Relaxed surfaces of Y2W3O12 (P213)

Miller indices refer to the conventional cell with roughly a = 11.4 Å. A slab's termination, or an adsorbate's site, needn't be the most stable one. Unless it was free, the lattice is the bulk crystal's, which may come from another functional.

A (110) slab (96 O, 24 W and 16 Y atoms), relaxed in r2SCAN with the first 88 atoms held:
136
Lattice="11.4833 0 0 0 16.2399 0 0 0 34.3243" pbc="T T F"
O 8.033 1.68 12.11
O 2.732 5.428 12.114
O 8.346 7.23 12.256
O 9.192 9.996 12.307
W 10.017 14.412 12.544
Y 1.003 4.06 12.569
O 5.535 5.965 12.617
W 2.598 11.538 12.554
O 10.563 2.921 12.849
O 0.92 11.042 12.847
W 8.885 2.628 13.345
O 9.873 12.831 13.337
O 11.482 5.849 13.499
O 6.098 15.929 13.479
O 8.057 4.181 13.573
O 10.465 15.631 13.755
Y 7.274 6.227 13.987
Y 10.481 10.762 13.987
O 3.426 11.766 14.108
O 11.127 8.628 14.298
O 1.61 3.41 14.638
O 6.76 8.352 14.596
W 10.925 6.934 14.787
O 8.879 1.731 14.876
O 9.207 6.621 15.108
W 6.3 15.44 15.172
O 8.751 10.307 15.355
O 5.363 13.963 15.477
O 8.018 15.118 15.485
O 6.12 5.551 15.77
W 7.208 9.562 15.814
O 0.001 11.692 15.776
Y 9.951 0 15.88
O 5.949 10.81 15.891
O 0.207 1.37 16.142
W 1.467 2.618 16.219
Y 4.209 12.18 16.154
O 5.743 0.488 16.257
O 0.378 6.629 16.263
O 2.276 13.301 16.548
O 11.105 14.457 16.556
O 3.01 1.873 16.678
O 3.465 5.559 16.925
W 0.559 12.98 16.861
W 5.183 5.246 17.246
O 3.138 10.449 17.157
O 1.018 3.828 17.437
O 7.352 8.77 17.395
O 5.385 3.552 17.735
O 9.168 0.414 17.925
Y 4.739 1.418 18.047
Y 1.532 5.953 18.047
O 4.724 12.789 18.278
O 5.74 6.331 18.534
O 2.315 7.999 18.46
O 0.356 12.491 18.554
W 3.143 9.552 18.689
O 4.132 15.588 18.696
O 6.662 1.138 19.186
O 4.822 9.259 19.184
O 11.276 6.215 19.416
W 8.34 0.642 19.479
Y 6.744 8.12 19.464
W 4.275 14.008 19.489
O 3.45 2.184 19.726
O 2.604 4.95 19.777
O 8.474 6.751 19.919
O 2.292 10.5 19.923
O 8.033 9.8 20.23
O 2.732 13.548 20.234
O 9.192 1.876 20.427
O 8.346 15.35 20.376
W 2.598 3.418 20.674
W 10.017 6.292 20.664
Y 1.003 12.18 20.689
O 5.535 14.084 20.737
O 0.92 2.922 20.967
O 10.563 11.041 20.969
O 9.873 4.711 21.457
W 8.885 10.748 21.464
O 6.098 7.809 21.599
O 11.482 13.969 21.619
O 8.057 12.301 21.693
O 10.465 7.511 21.875
Y 10.481 2.642 22.107
Y 7.274 14.347 22.107
O 3.426 3.646 22.228
O 11.127 0.508 22.418
O 5.732 13.561 7.635
O 3.386 2.254 8.663
O 3.174 13.762 8.878
W 4.925 13.327 9.121
O 5.004 11.559 9.524
O 9.469 8.435 9.933
Y 4.828 9.438 10.232
W 3.421 1.834 10.316
Y 1.798 14.544 10.338
O 5.658 14.457 10.334
O 2.56 0.227 10.41
O 4.64 4.364 10.4
O 4.262 7.322 10.35
O 6.799 9.247 10.755
O 5.089 1.404 10.882
O 2.283 2.839 11.295
W 8.472 8.721 11.304
O 11.295 14.368 11.262
W 4.299 5.778 11.35
Y 6.647 16.219 11.466
O 3.421 10.239 11.641
O 2.647 13.1 11.666
O 8.486 14.897 11.779
O 1.717 11.415 22.541
O 2.483 8.605 22.671
O 6.571 0.056 22.858
W 10.867 15.039 22.918
O 8.919 9.835 22.972
O 8.511 2.254 23.183
O 9.098 14.705 23.18
W 6.329 7.489 23.355
W 1.854 9.936 23.608
O 8.058 7.189 23.745
O 11.444 3.588 23.831
W 7.079 1.458 23.903
O 5.358 6.018 23.852
Y 10.123 8.084 23.961
O 5.711 2.65 24.141
Y 4.274 4.262 24.146
O 5.833 8.857 24.241
O 0.188 9.472 24.248
O 0.249 14.737 24.361
O 11.267 6.359 24.723
O 2.926 10.254 24.917
O 2.368 4.736 25.012
W 0.539 4.755 25.06
O 7.515 0.844 25.431
O 0.025 4.23 26.599

A (100) slab (48 O, 12 W and 8 Y atoms), relaxed in r2SCAN with the first 44 atoms held:
68
Lattice="11.4833 0 0 0 11.4833 0 0 0 30.6848" pbc="T T F"
W 3.143 7.208 11.913
O 2.292 8.751 12.115
O 8.057 11.276 12.093
O 0.378 3.426 12.265
O 4.822 7.352 12.47
O 10.563 9.873 12.473
O 6.12 2.315 12.678
O 2.315 5.949 12.85
O 8.033 8.474 12.828
W 8.885 10.017 13.03
O 1.61 0.001 13.392
O 3.465 3.138 13.49
Y 6.744 6.744 13.474
W 5.183 3.143 13.938
Y 1.532 4.209 14.004
O 5.74 4.822 14.082
O 8.879 10.465 14.748
O 11.276 5.363 14.787
O 8.474 6.098 14.763
W 1.467 0.559 15.07
O 1.018 2.276 15.076
O 6.098 8.033 15.203
O 5.385 2.292 15.481
W 10.017 6.3 15.615
O 10.465 8.018 15.609
O 3.01 0.356 15.922
O 2.604 4.724 15.937
O 0.207 11.105 15.898
O 5.743 10.563 16.603
W 6.3 8.885 16.747
Y 9.951 9.951 16.681
Y 4.739 1.003 17.211
O 8.018 8.879 17.195
O 9.873 5.743 17.293
W 2.598 4.275 17.655
O 9.168 0.207 17.835
O 3.45 2.732 17.857
O 5.363 8.057 18.006
O 6.662 1.61 18.214
O 0.92 4.132 18.212
O 11.105 9.168 18.42
O 9.192 3.01 18.57
O 3.426 5.535 18.592
W 8.34 1.467 18.772
O 4.383 0.153 7.933
O 11.287 3.282 9.483
W 4.524 0.394 9.622
O 5.19 2.039 9.976
O 6.006 11.064 10.236
O 3.136 6.783 10.25
O 2.99 11.37 10.491
O 0.009 0.836 10.89
Y 7.136 1.427 10.963
W 10.929 2.543 10.977
O 9.099 2.497 11.121
Y 1.228 10.586 11.5
Y 10.256 4.845 19.184
O 2.384 8.239 19.564
Y 4.348 7.168 19.722
W 0.554 8.284 19.708
O 11.474 6.578 19.795
O 8.493 5.628 20.194
O 8.347 1.041 20.435
O 5.477 5.322 20.449
O 6.294 7.781 20.709
W 6.959 6.136 21.063
O 0.196 9.023 21.202
O 7.1 5.894 22.751

A (201) slab (96 O, 24 W and 16 Y atoms), relaxed in r2SCAN with the first 60 atoms held:
136
Lattice="11.4833 0 0 0 25.6775 0 0 0 27.9856" pbc="T T F"
O 11.105 2.972 11.859
O 6.76 22.238 11.93
O 0.001 0.103 11.993
O 11.276 11.465 12.043
O 10.563 16.534 11.99
Y 7.274 20.03 12.024
O 8.751 24.334 12.032
Y 4.209 0.685 12.197
O 2.276 1.874 12.216
Y 4.739 6.481 12.261
O 8.057 17.958 12.278
O 8.474 12.133 12.35
O 5.949 24.98 12.381
O 9.168 5.49 12.463
W 0.559 1.668 12.615
W 8.885 16.413 12.553
W 10.925 20.954 12.559
W 7.208 23.772 12.703
O 2.604 10.378 12.786
O 9.207 20.759 12.963
W 10.017 11.933 13.203
O 6.662 6.575 13.43
O 4.132 4.723 13.531
O 1.61 17.564 13.532
O 3.45 7.738 13.612
O 6.098 13.667 13.609
O 3.138 25.038 13.696
W 8.34 6.197 13.864
O 6.12 19.953 13.929
O 4.724 1.935 14.02
O 10.465 13.471 13.966
W 2.598 9.209 14.121
O 0.378 21.131 14.056
O 8.879 16.046 14.29
O 0.356 1.74 14.376
O 9.192 7.668 14.374
O 9.873 10.684 14.454
O 7.352 23.52 14.453
O 0.92 8.831 14.556
W 4.275 3.474 14.783
O 3.465 20.325 15.023
O 8.346 5.028 15.2
W 1.467 17.312 15.283
W 6.3 13.738 15.371
W 5.183 20.13 15.426
W 3.143 24.671 15.433
O 3.426 9.917 15.522
O 2.732 3.274 15.635
O 0.207 16.104 15.604
Y 10.481 8.926 15.725
O 2.315 23.126 15.708
O 8.018 13.533 15.769
Y 9.951 14.721 15.789
O 5.535 3.941 15.943
O 5.743 15.304 15.993
O 3.01 16.75 15.954
Y 1.532 21.054 15.962
O 4.822 24.55 15.996
O 5.363 12.434 16.127
O 1.018 18.846 16.056
O 2.444 24.791 7.636
O 4.356 18.687 8.288
O 1.882 7.128 8.424
O 3.274 14.59 8.431
O 5.79 3.364 8.614
O 6.013 9.425 8.736
W 1.89 25.042 9.237
O 0.272 0.211 9.298
O 3.534 10.211 9.939
O 1.197 23.539 9.943
W 4.394 18.291 9.953
W 1.408 7.11 10.062
W 3.189 14.464 10.128
O 4.559 16.549 10.111
W 6.331 3.473 10.229
O 8.175 3.538 10.222
O 11.462 5.954 10.222
W 5.268 9.815 10.224
O 3.182 25.67 10.339
O 2.228 12.953 10.406
O 0.956 8.797 10.531
Y 10.727 24.367 10.62
O 2.769 18.677 10.683
Y 10.009 4.501 10.786
O 2.049 15.715 10.846
O 5.788 19.218 10.754
O 5.732 5.004 10.931
Y 1.68 10.886 10.86
O 6.101 11.266 10.923
O 4.792 14 10.867
O 2.797 6.553 11.04
O 5.643 2.088 11.151
O 5.38 8.396 11.327
Y 1.109 17.517 11.432
Y 6.672 13.261 11.529
O 10.956 22.402 11.545
O 11.421 19.527 11.638
O 8.04 15.115 11.673
O 2.299 0.292 16.313
O 5.68 21.557 16.347
O 5.214 18.682 16.441
Y 0.931 2.146 16.457
Y 6.851 23.567 16.554
O 11.122 7.011 16.659
O 11.384 13.318 16.835
O 8.539 8.854 16.945
O 10.533 1.407 17.119
O 0.359 4.141 17.062
Y 7.421 4.521 17.125
O 11.474 10.403 17.055
O 7.791 25.37 17.139
Y 4.267 10.906 17.2
O 0.046 21.867 17.231
O 8.511 22.407 17.302
Y 4.986 16.717 17.365
O 6.698 6.609 17.454
O 7.97 2.454 17.579
O 8.924 15.414 17.647
W 11.01 5.592 17.761
O 5.72 9.453 17.763
W 0.589 11.934 17.757
O 2.433 11.868 17.764
W 8.931 0.942 17.857
W 7.15 8.296 17.924
O 10.3 24.535 17.874
O 9.276 5.196 18.047
O 6.939 17.545 18.043
W 10.136 22.793 18.033
O 6.014 15.195 18.687
W 7.631 16.042 18.749
O 0.272 5.982 19.25
O 0.048 12.043 19.372
O 9.016 0.817 19.554
O 7.624 8.279 19.561
O 10.097 22.397 19.698
O 8.186 16.293 20.35

A (210) slab (96 O, 24 W and 16 Y atoms), relaxed in r2SCAN with the first 56 atoms held:
136
Lattice="11.4833 0 0 0 25.6775 0 0 0 27.3138" pbc="T T F"
W 0.559 17.824 11.501
Y 9.951 21.227 11.601
O 2.604 9.284 11.728
O 11.105 19.322 11.679
Y 7.274 2.056 11.774
O 11.276 10.599 11.786
W 2.598 7.547 12.095
O 5.743 21.571 12.114
O 0.92 6.984 12.216
W 3.143 13.994 12.151
O 0.207 22.444 12.283
O 8.474 10.948 12.433
Y 6.744 12.39 12.434
O 4.822 13.56 12.529
W 10.925 2.474 12.757
O 11.127 4.235 12.829
O 4.724 17.195 12.786
W 1.467 23.603 12.751
O 9.207 2.075 12.963
O 6.76 3.879 13.024
W 10.017 10.277 12.995
O 0.356 16.825 12.953
O 3.01 22.751 12.951
Y 10.481 6.358 13.209
O 9.873 8.527 13.246
O 6.12 0.85 13.252
O 3.426 7.272 13.641
O 2.292 14.504 13.622
O 8.033 13.742 13.692
O 9.168 20.973 13.673
O 0.378 1.717 14.061
O 4.132 19.719 14.067
Y 4.739 21.887 14.105
W 4.275 17.968 14.319
O 1.018 24.366 14.29
O 3.465 0.493 14.351
O 8.751 5.494 14.363
O 6.098 11.42 14.361
O 10.465 11.05 14.528
O 5.385 24.01 14.485
W 5.183 0.094 14.557
W 7.208 4.642 14.563
O 10.563 14.685 14.785
Y 1.003 15.855 14.88
O 2.732 17.297 14.881
O 5.949 5.802 15.031
O 6.662 21.261 15.097
O 0.001 6.675 15.2
W 8.885 14.251 15.163
W 8.34 20.698 15.219
Y 1.532 0.512 15.539
O 5.535 17.646 15.528
O 5.363 8.924 15.635
O 8.346 18.961 15.585
Y 4.209 7.018 15.713
W 6.3 10.421 15.812
O 5.18 1.95 7.635
O 5.775 11.093 8.03
O 8.261 24.389 8.398
O 9.426 5.311 8.563
O 4.215 4.396 8.714
W 4.421 2.615 9.007
O 8.482 15.612 8.998
O 5.176 8.49 9.089
O 3.17 10.63 9.158
O 2.824 1.759 9.251
Y 4.95 6.38 9.274
W 4.964 10.303 9.304
O 5.939 21.802 9.294
O 10.791 25.418 9.256
O 5.673 16.022 9.704
O 6.866 5.813 9.838
W 9.162 24.758 9.795
Y 1.135 0.573 9.917
W 8.569 5.187 10.041
O 11.471 16.954 10.143
W 7.333 15.436 10.268
O 5.497 2.371 10.419
O 5.408 19.219 10.388
O 8.504 3.473 10.545
Y 1.619 10.866 10.614
Y 4.302 17.333 10.638
W 6.3 20.766 10.608
O 8.097 20.552 10.738
O 9.461 23.247 10.724
O 8.255 0.29 10.778
O 3.452 6.637 10.818
O 7.274 13.685 10.816
O 5.591 10.901 10.856
O 3.15 15.349 11.039
O 0.096 1.91 11.191
O 2.313 18.196 11.195
O 9.407 6.154 11.285
O 2.236 12.636 11.375
O 1.649 24.848 11.463
O 7.783 16.449 11.613
O 2.042 11.797 15.701
O 7.391 3.397 15.851
O 7.978 15.61 15.939
O 3.666 22.091 16.028
O 5.838 0.658 16.123
O 8.054 10.049 16.119
O 8.892 12.897 16.274
O 2.513 2.277 16.535
O 1.533 14.56 16.497
O 11.333 17.344 16.457
O 9.193 21.608 16.496
O 3.719 4.999 16.59
O 2.355 7.693 16.576
W 0.558 7.479 16.706
Y 10.044 10.912 16.675
Y 7.36 17.379 16.7
O 2.763 24.772 16.769
O 11.239 0.197 16.894
O 11.15 9.027 16.926
W 1.592 12.809 17.046
O 5.73 11.292 17.17
W 2.827 23.058 17.273
Y 6.877 1.994 17.397
W 3.42 3.487 17.519
O 1.124 22.433 17.475
O 11.414 12.223 17.61
O 0.198 6.443 18.02
W 10.706 17.942 18.01
Y 10.691 21.866 18.039
O 8.566 0.809 18.063
O 5.049 2.827 18.058
O 8.912 17.616 18.156
O 10.918 19.755 18.225
O 2.74 12.633 18.316
W 10.163 25.631 18.307
O 9.956 23.849 18.6
O 3.684 22.935 18.751
O 2.52 3.857 18.916
O 0.034 17.152 19.284
O 10.922 0.618 19.679
